Relaxed point defects in Al2S2Te (I41md)

Each is one defect in a periodic cell, named by the atoms that it adds and removes. Nearby atoms may have rearranged, and its site needn't be the most stable one. Unless it was free, the lattice is the bulk crystal's, which may come from another functional.

P in place of one S atom (Al20PS19Te10, charge +1), loosely relaxed in r2SCAN+rVV10:
50
Lattice="0 0 -10.0964 10.5921 3.5307 -5.0482 3.5307 -10.5921 -5.0482" pbc="T T T"
Al 12.102 -3.464 -17.639
S 10.577 -5.188 -17.452
Al 10.522 -5.509 -15.227
Al 10.595 -1.479 -15.179
S 12.213 -7.083 -14.934
S 8.831 -7.047 -14.933
S 8.928 0.081 -14.864
Al 10.627 1.624 -14.868
S 5.203 -7.114 -14.829
Te 10.585 -3.524 -13.598
Te 10.578 3.525 -13.189
Al 8.51 -7.053 -12.683
Al 12.19 -6.947 -12.727
Al 5.615 -0.041 -12.687
Al 5.484 -7.051 -12.575
Al 8.641 -0.005 -12.597
S 7.022 -8.779 -12.43
S 7.015 -5.349 -12.373
S 7.131 -1.734 -12.399
S 7.089 1.696 -12.41
Te 10.423 -7.102 -10.957
Te 3.697 -0.024 -10.97
Te 10.632 -0.025 -10.97
Te 3.495 -7.045 -10.944
Al 7.15 -9.099 -10.206
Al 6.962 1.974 -10.168
Al 7.067 -5.089 -10.117
Al 7.061 -2.025 -10.143
S 5.366 -3.568 -9.845
S 12.411 -3.556 -9.793
S 1.709 -3.479 -9.827
S 8.76 -3.547 -9.843
Te 7.076 -7.136 -8.545
Te 7.045 -0.011 -8.546
Al 2.025 -3.594 -7.565
Al 5.094 -3.589 -7.589
Al 9.037 -3.487 -7.59
S 3.555 -5.31 -7.322
S 3.558 -1.89 -7.337
S 10.564 -1.759 -7.332
P 3.506 -9.373 -6.995
S 10.62 2.456 -6.974
Te 7.067 -3.548 -5.947
Al 3.529 -5.572 -5.061
Al 3.595 -1.599 -5.096
S 5.288 -0.057 -4.84
S 1.897 -0.038 -4.845
Al 3.499 -8.656 -4.743
Te 3.521 -3.562 -3.458
Al 1.935 0.218 -2.646

P in place of one S atom (Al20PS19Te10, atomic moments summing to 0.5 μB), loosely relaxed in r2SCAN+rVV10:
50
Lattice="0 0 -10.0964 10.5921 3.5307 -5.0482 3.5307 -10.5921 -5.0482" pbc="T T T"
Te 14.117 -7.051 -18.595
Al 12.134 -3.52 -17.611
S 10.598 -5.228 -17.398
Al 10.58 -5.561 -15.157
Al 10.609 1.554 -15.153
Al 10.6 -1.534 -15.119
S 8.856 -7.063 -14.88
S 12.25 -7.114 -14.907
S 8.91 0.005 -14.86
S 5.226 -7.028 -14.808
Te 10.61 -3.565 -13.527
Al 5.514 -7.063 -12.567
Al 8.579 -7.072 -12.621
Al 12.543 -7.019 -12.646
Al 5.535 -0.029 -12.631
Al 8.604 0.02 -12.608
S 7.05 -8.773 -12.367
S 7.094 -1.711 -12.357
S 7.041 1.694 -12.37
S 7.058 -5.364 -12.328
Te 10.56 -7.116 -10.987
Te 3.543 -0.016 -11.005
Te 10.6 0.05 -10.985
Te 3.529 -7.053 -10.924
Al 7.083 -9.09 -10.124
Al 7.076 -5.087 -10.078
Al 7.069 -2.018 -10.107
Al 7.008 1.977 -10.116
S 5.374 -3.556 -9.812
S 1.707 -3.533 -9.812
S 8.77 -3.546 -9.806
S 12.409 -3.481 -9.758
Te 7.043 -7.104 -8.496
Te 7.045 -0.023 -8.51
Al 2.005 -3.529 -7.558
Al 5.087 -3.542 -7.556
Al 9.062 -3.528 -7.55
P 3.51 -8.845 -7.337
S 3.538 -5.237 -7.269
S 3.553 -1.842 -7.317
S 10.591 -1.821 -7.271
S 10.6 1.89 -7.299
Te 7.073 -3.542 -5.916
Al 3.515 -8.555 -5.056
Al 3.549 -1.546 -5.063
Al 3.53 -5.511 -5.007
S 1.854 -0.028 -4.833
S 5.256 -0.023 -4.793
Te 3.524 -3.509 -3.423
Al 1.564 0.063 -2.576
